Relaxed surfaces of Sn2SeS (Pmc21)

Miller indices refer to the conventional cell with roughly a = 4.0 Å, b = 4.6 Å, c = 11.6 Å. A slab's termination, or an adsorbate's site, needn't be the most stable one. Unless it was free, the lattice is the bulk crystal's, which may come from another functional.

A (001) slab (2 S, 2 Se and 4 Sn atoms), relaxed in r2SCAN with the first 4 atoms held:
8
Lattice="4.0346 0 0 0 4.6577 0 0 0 23.0062" pbc="T T F"
S 2.017 3.446 9.717
Sn 0 0.464 10.123
Sn 2.017 1.693 12.883
Se 0 3.545 13.158
Sn 2.017 2.96 7.169
Se 0 1.096 7.451
S 2.017 1.195 15.45
Sn 0 4.162 15.813

A (010) slab (6 S, 6 Se and 12 Sn atoms), relaxed in r2SCAN:
24
Lattice="4.0346 0 0 0 11.4869 0 0 0 29.1818" pbc="T T F"
Sn 0 5.202 7.561
Se 0 2.755 8.682
S 2.017 6.072 9.038
Sn 2.017 8.715 9.275
Sn 2.017 3.06 10.532
S 2.017 0.489 11.004
Se 0 8.513 11.091
Sn 0 5.738 11.803
Sn 0 0.089 12.664
Se 0 2.779 13.417
S 2.017 6.213 13.448
Sn 2.017 8.791 13.933
Sn 2.017 3.047 15.249
S 2.017 0.47 15.733
Se 0 8.522 15.765
Sn 0 5.832 16.517
Sn 0 11.481 17.379
Se 0 2.769 18.091
S 2.017 6.232 18.178
Sn 2.017 8.803 18.65
Sn 2.017 2.971 19.907
S 2.017 0.328 20.143
Se 0 8.498 20.5
Sn 0 10.946 21.621

A (011) slab (6 S, 6 Se and 12 Sn atoms), relaxed in r2SCAN with the first 10 atoms held:
24
Lattice="4.0346 0 0 0 12.3952 0 0 0 27.1277" pbc="T T F"
Sn 2.017 7.371 11.355
Sn 0 10.391 11.456
Sn 2.017 1.571 12.335
S 2.017 5.164 12.769
S 2.017 11.397 12.857
Se 0 8.171 14.058
Se 0 2.012 14.155
Sn 0 5.417 14.475
Sn 2.017 9.121 15.671
Sn 0 12.141 15.773
Sn 0 8.396 7.759
Sn 2.017 0.53 8.103
S 2.017 3.166 8.445
S 2.017 9.643 8.827
Se 0 6.377 9.749
Se 0 0.369 9.942
Sn 0 3.455 10.106
Sn 2.017 3.607 16.752
S 2.017 6.814 17.012
S 2.017 0.835 17.139
Se 0 10.133 18.388
Se 0 3.9 18.558
Sn 0 6.698 18.721
Sn 2.017 11.675 19.328

A (012) slab (6 S, 6 Se and 12 Sn atoms), relaxed in r2SCAN with the first 8 atoms held:
24
Lattice="4.0346 0 0 0 14.7893 0 0 0 23.7598" pbc="T T F"
S 2.017 11.28 10.758
Se 0 14.533 11.112
Sn 2.017 7.717 11.391
Sn 0 4.041 11.594
Sn 0 12.021 12.315
Sn 2.017 1.123 12.378
S 2.017 5.412 12.64
Se 0 8.671 13.002
S 2.017 8.23 7.33
Se 0 11.486 7.404
Sn 2.017 5.656 7.707
Sn 0 1.09 8.602
Sn 2.017 12.814 8.644
Sn 0 9.11 8.79
S 2.017 2.544 9.332
Se 0 5.906 9.546
S 2.017 14.061 14.255
Se 0 2.741 14.643
Sn 2.017 10.847 15.005
Sn 2.017 4.435 15.201
Sn 0 7.258 15.308
Sn 0 14.411 15.943
S 2.017 8.556 16.317
Se 0 11.731 16.603
